Relaxed surfaces of TaSe5 (Cmcm)

Miller indices refer to the conventional cell with roughly a = 3.5 Å, b = 14.7 Å, c = 12.7 Å. A slab's termination, or an adsorbate's site, needn't be the most stable one. Unless it was free, the lattice is the bulk crystal's, which may come from another functional.

A (010) slab with O added as an adsorbate (1 O, 40 Se and 8 Ta atoms), relaxed in RPBE with the first 30 atoms held:
49
Lattice="7.0612 0 0 0 12.5577 0 0 0 26.3691" pbc="T T F"
Se 0 8.239 5.109
Se 3.531 8.239 5.109
Se 0 10.597 5.109
Se 3.531 10.597 5.109
Se 1.765 3.139 6.279
Se 5.296 3.139 6.279
Ta 1.765 9.418 6.782
Ta 5.296 9.418 6.782
Se 0 0.809 6.958
Se 3.531 0.809 6.958
Se 0 5.47 6.958
Se 3.531 5.47 6.958
Se 1.765 7.087 8.07
Se 5.296 7.087 8.07
Se 1.765 11.749 8.07
Se 5.296 11.749 8.07
Ta 0 3.139 8.247
Ta 3.531 3.139 8.247
Se 0 9.418 8.75
Se 3.531 9.418 8.75
Se 1.765 1.961 9.921
Se 5.296 1.961 9.921
Se 1.765 4.318 9.921
Se 5.296 4.318 9.921
Se 1.765 8.24 13.948
Se 5.296 8.24 13.948
Se 1.765 10.597 13.948
Se 5.296 10.597 13.948
Se 0 3.139 15.119
Se 3.531 3.139 15.119
Se 1.765 0.996 15.402
Se 5.296 5.254 15.647
Ta 3.535 9.43 15.577
Ta 7.057 9.43 15.577
Se 1.765 5.708 15.808
Se 5.296 0.661 15.883
Se 3.577 7.065 16.825
Se 7.015 7.065 16.825
Se 0.089 11.803 16.79
Se 3.442 11.803 16.79
Ta 1.765 3.066 17.171
Ta 5.296 3.017 17.258
Se 5.296 9.436 17.541
Se 1.765 9.473 17.532
O 1.765 1.718 18.325
Se 3.558 4.348 18.627
Se 7.034 4.348 18.627
Se 4.169 1.612 19.278
Se 6.423 1.612 19.278

A (010) slab with O added as an adsorbate (1 O, 40 Se and 8 Ta atoms), relaxed in RPBE with the first 30 atoms held:
49
Lattice="7.0612 0 0 0 12.5577 0 0 0 26.3691" pbc="T T F"
Se 0 8.239 5.109
Se 3.531 8.239 5.109
Se 0 10.597 5.109
Se 3.531 10.597 5.109
Se 1.765 3.139 6.279
Se 5.296 3.139 6.279
Ta 1.765 9.418 6.782
Ta 5.296 9.418 6.782
Se 0 0.809 6.958
Se 3.531 0.809 6.958
Se 0 5.47 6.958
Se 3.531 5.47 6.958
Se 1.765 7.087 8.07
Se 5.296 7.087 8.07
Se 1.765 11.749 8.07
Se 5.296 11.749 8.07
Ta 0 3.139 8.247
Ta 3.531 3.139 8.247
Se 0 9.418 8.75
Se 3.531 9.418 8.75
Se 1.765 1.961 9.921
Se 5.296 1.961 9.921
Se 1.765 4.318 9.921
Se 5.296 4.318 9.921
Se 1.765 8.24 13.948
Se 5.296 8.24 13.948
Se 1.765 10.597 13.948
Se 5.296 10.597 13.948
Se 0 3.139 15.119
Se 3.531 3.139 15.119
Ta 3.531 9.33 15.618
Ta 0 9.427 15.634
Se 2.007 0.823 15.746
Se 5.054 0.823 15.746
Se 1.716 5.434 15.767
Se 5.345 5.434 15.767
Se 0 11.987 16.583
Se 3.531 6.873 16.768
Se 0 7.227 16.995
Ta 1.736 3.102 17.094
Ta 5.326 3.102 17.094
Se 3.531 11.454 17.096
Se 1.768 9.342 17.594
Se 5.293 9.342 17.594
O 0 12.141 18.303
Se 0 1.822 18.714
Se 0 4.287 18.739
Se 3.531 4.338 18.691
Se 3.531 1.977 18.776

A (010) slab with O added as an adsorbate (1 O, 40 Se and 8 Ta atoms), relaxed in RPBE with the first 30 atoms held:
49
Lattice="7.0612 0 0 0 12.5577 0 0 0 26.3691" pbc="T T F"
Se 0 8.239 5.109
Se 3.531 8.239 5.109
Se 0 10.597 5.109
Se 3.531 10.597 5.109
Se 1.765 3.139 6.279
Se 5.296 3.139 6.279
Ta 1.765 9.418 6.782
Ta 5.296 9.418 6.782
Se 0 0.809 6.958
Se 3.531 0.809 6.958
Se 0 5.47 6.958
Se 3.531 5.47 6.958
Se 1.765 7.087 8.07
Se 5.296 7.087 8.07
Se 1.765 11.749 8.07
Se 5.296 11.749 8.07
Ta 0 3.139 8.247
Ta 3.531 3.139 8.247
Se 0 9.418 8.75
Se 3.531 9.418 8.75
Se 1.765 1.961 9.921
Se 5.296 1.961 9.921
Se 1.765 4.318 9.921
Se 5.296 4.318 9.921
Se 1.765 8.24 13.948
Se 5.296 8.24 13.948
Se 1.765 10.597 13.948
Se 5.296 10.597 13.948
Se 0 3.139 15.119
Se 3.531 3.139 15.119
Ta 3.538 9.4 15.593
Se 5.228 0.764 15.683
Se 1.937 5.327 15.694
Ta 0.034 9.364 15.666
Se 5.357 5.505 15.781
Se 1.634 0.68 15.871
Se 0.081 6.956 16.804
Se 3.552 7.016 16.83
Se 3.582 11.847 16.819
Ta 1.767 3.065 17.09
Ta 5.306 3.103 17.058
Se 0.11 11.711 17.337
Se 1.811 9.085 17.58
Se 5.265 9.367 17.58
Se 3.549 1.872 18.703
Se 7.053 1.924 18.748
Se 0.006 4.309 18.702
O 1.132 11.369 18.664
Se 3.535 4.238 18.755

A (010) slab with CO added as an adsorbate (1 C, 1 O, 40 Se and 8 Ta atoms), relaxed in RPBE with the first 30 atoms held:
50
Lattice="7.0612 0 0 0 12.5577 0 0 0 26.3691" pbc="T T F"
Se 0 8.239 5.109
Se 3.531 8.239 5.109
Se 0 10.597 5.109
Se 3.531 10.597 5.109
Se 1.765 3.139 6.279
Se 5.296 3.139 6.279
Ta 1.765 9.418 6.782
Ta 5.296 9.418 6.782
Se 0 0.809 6.958
Se 3.531 0.809 6.958
Se 0 5.47 6.958
Se 3.531 5.47 6.958
Se 1.765 7.087 8.07
Se 5.296 7.087 8.07
Se 1.765 11.749 8.07
Se 5.296 11.749 8.07
Ta 0 3.139 8.247
Ta 3.531 3.139 8.247
Se 0 9.418 8.75
Se 3.531 9.418 8.75
Se 1.765 1.961 9.921
Se 5.296 1.961 9.921
Se 1.765 4.318 9.921
Se 5.296 4.318 9.921
Se 1.765 8.24 13.948
Se 5.296 8.24 13.948
Se 1.765 10.597 13.948
Se 5.296 10.597 13.948
Se 0 3.139 15.119
Se 3.531 3.139 15.119
Ta 0 9.417 15.626
Ta 3.531 9.418 15.626
Se 5.297 0.96 15.711
Se 1.766 5.315 15.707
Se 1.765 0.675 15.877
Se 5.296 5.602 15.873
Se 0.027 7.079 16.906
Se 3.503 7.081 16.907
Se 3.559 11.754 16.909
Se 7.033 11.752 16.91
Ta 1.766 3.091 17.088
Ta 5.296 3.188 17.087
Se 1.765 9.295 17.593
Se 5.296 9.539 17.595
Se 3.55 1.96 18.757
Se 7.041 1.96 18.756
Se 0.02 4.322 18.754
Se 3.511 4.322 18.754
O 2.045 11.456 21.77
C 2.014 10.347 22.031

A (010) slab with N added as an adsorbate (1 N, 40 Se and 8 Ta atoms), relaxed in RPBE with the first 30 atoms held:
49
Lattice="7.0612 0 0 0 12.5577 0 0 0 26.3691" pbc="T T F"
Se 0 8.239 5.109
Se 3.531 8.239 5.109
Se 0 10.597 5.109
Se 3.531 10.597 5.109
Se 1.765 3.139 6.279
Se 5.296 3.139 6.279
Ta 1.765 9.418 6.782
Ta 5.296 9.418 6.782
Se 0 0.809 6.958
Se 3.531 0.809 6.958
Se 0 5.47 6.958
Se 3.531 5.47 6.958
Se 1.765 7.087 8.07
Se 5.296 7.087 8.07
Se 1.765 11.749 8.07
Se 5.296 11.749 8.07
Ta 0 3.139 8.247
Ta 3.531 3.139 8.247
Se 0 9.418 8.75
Se 3.531 9.418 8.75
Se 1.765 1.961 9.921
Se 5.296 1.961 9.921
Se 1.765 4.318 9.921
Se 5.296 4.318 9.921
Se 1.765 8.24 13.948
Se 5.296 8.24 13.948
Se 1.765 10.597 13.948
Se 5.296 10.597 13.948
Se 0 3.139 15.119
Se 3.531 3.139 15.119
Se 1.769 1.015 15.63
Se 5.277 5.183 15.63
Ta 0.003 9.418 15.589
Ta 3.529 9.419 15.624
Se 1.764 5.637 15.833
Se 5.296 0.675 15.864
Se 7.022 7.093 16.818
Se 0.009 11.726 16.841
Se 3.554 7.07 16.885
Se 3.497 11.768 16.892
Ta 1.699 3.2 17.112
Ta 5.418 3.054 17.237
Se 5.296 9.257 17.569
Se 1.763 9.597 17.572
Se 0.13 1.661 18.638
Se 0.027 4.622 18.629
Se 3.475 1.944 18.696
Se 3.525 4.32 18.693
N 6.141 3.106 19.305

A (010) slab (20 Se and 4 Ta atoms), relaxed in r2SCAN+D4:
24
Lattice="3.5306 0 0 0 12.5577 0 0 0 26.3482" pbc="T T F"
Se 0 8.253 7.443
Se 0 10.583 7.443
Se 1.765 3.139 8.535
Ta 1.765 9.418 9.085
Se 0 0.802 9.219
Se 0 5.476 9.219
Se 1.765 7.075 10.327
Se 1.765 11.761 10.327
Ta 0 3.139 10.46
Se 0 9.418 11.004
Se 1.765 1.974 12.1
Se 1.765 4.305 12.1
Se 1.765 8.253 14.249
Se 1.765 10.583 14.249
Se 0 3.139 15.344
Ta 0 9.418 15.888
Se 1.765 0.796 16.021
Se 1.765 5.483 16.021
Se 0 7.081 17.13
Se 0 11.755 17.13
Ta 1.765 3.139 17.263
Se 1.765 9.418 17.813
Se 0 1.974 18.906
Se 0 4.305 18.906

A (150) slab (50 Se and 10 Ta atoms), relaxed in r2SCAN+D4:
60
Lattice="11.1437 0 0 0 12.5577 0 0 0 26.5601" pbc="T T F"
Se 3.28 2.234 7.311
Se 1.323 9.498 7.373
Se 10.245 4.221 7.672
Se 10.526 1.891 7.799
Se 2.42 5.626 8.156
Ta 1.506 3.297 8.307
Se 0.479 11.355 8.622
Se 0.534 6.896 8.916
Se 9.761 9.296 9.571
Se 7.558 1.976 9.8
Se 7.534 4.306 9.863
Ta 1.355 9.291 9.911
Ta 9.908 3.132 10.134
Se 3.628 8.143 10.093
Se 3.593 10.465 10.279
Se 1.423 2.91 10.683
Se 10.791 5.59 10.888
Se 8.793 7.266 10.941
Se 10.709 0.677 10.965
Se 8.726 11.9 11.217
Se 6.944 9.235 11.641
Se 4.778 1.933 12.013
Se 4.796 4.281 11.957
Ta 7.218 3.097 12.198
Ta 9.466 9.46 12.181
Se 0.706 10.623 12.176
Se 0.71 8.263 12.304
Se 9.735 3.314 12.721
Se 7.872 0.647 13.148
Se 8.034 5.437 13.128
Se 5.975 6.923 13.344
Se 5.812 11.718 13.364
Se 4.112 9.591 13.768
Se 1.993 1.981 14.185
Ta 4.38 3.18 14.306
Se 1.995 4.341 14.312
Ta 6.629 9.375 14.29
Se 9.068 8.209 14.472
Se 9.051 10.557 14.532
Se 6.901 2.955 14.847
Se 5.119 5.619 15.273
Se 5.054 0.982 15.542
Se 3.136 6.955 15.526
Se 3.055 11.866 15.601
Se 1.279 9.181 15.808
Se 10.256 4.19 16.215
Se 10.217 1.868 16.389
Ta 3.939 9.41 16.355
Ta 1.35 3.011 16.579
Se 6.314 10.584 16.626
Se 6.291 8.254 16.689
Se 4.089 3.011 16.915
Se 2.168 0.616 17.572
Se 2.22 5.076 17.869
Ta 1.2 9.576 18.183
Se 0.281 11.903 18.325
Se 3.325 8.17 18.691
Se 3.603 10.501 18.818
Se 1.377 3.216 19.116
Se 10.573 8.513 19.185
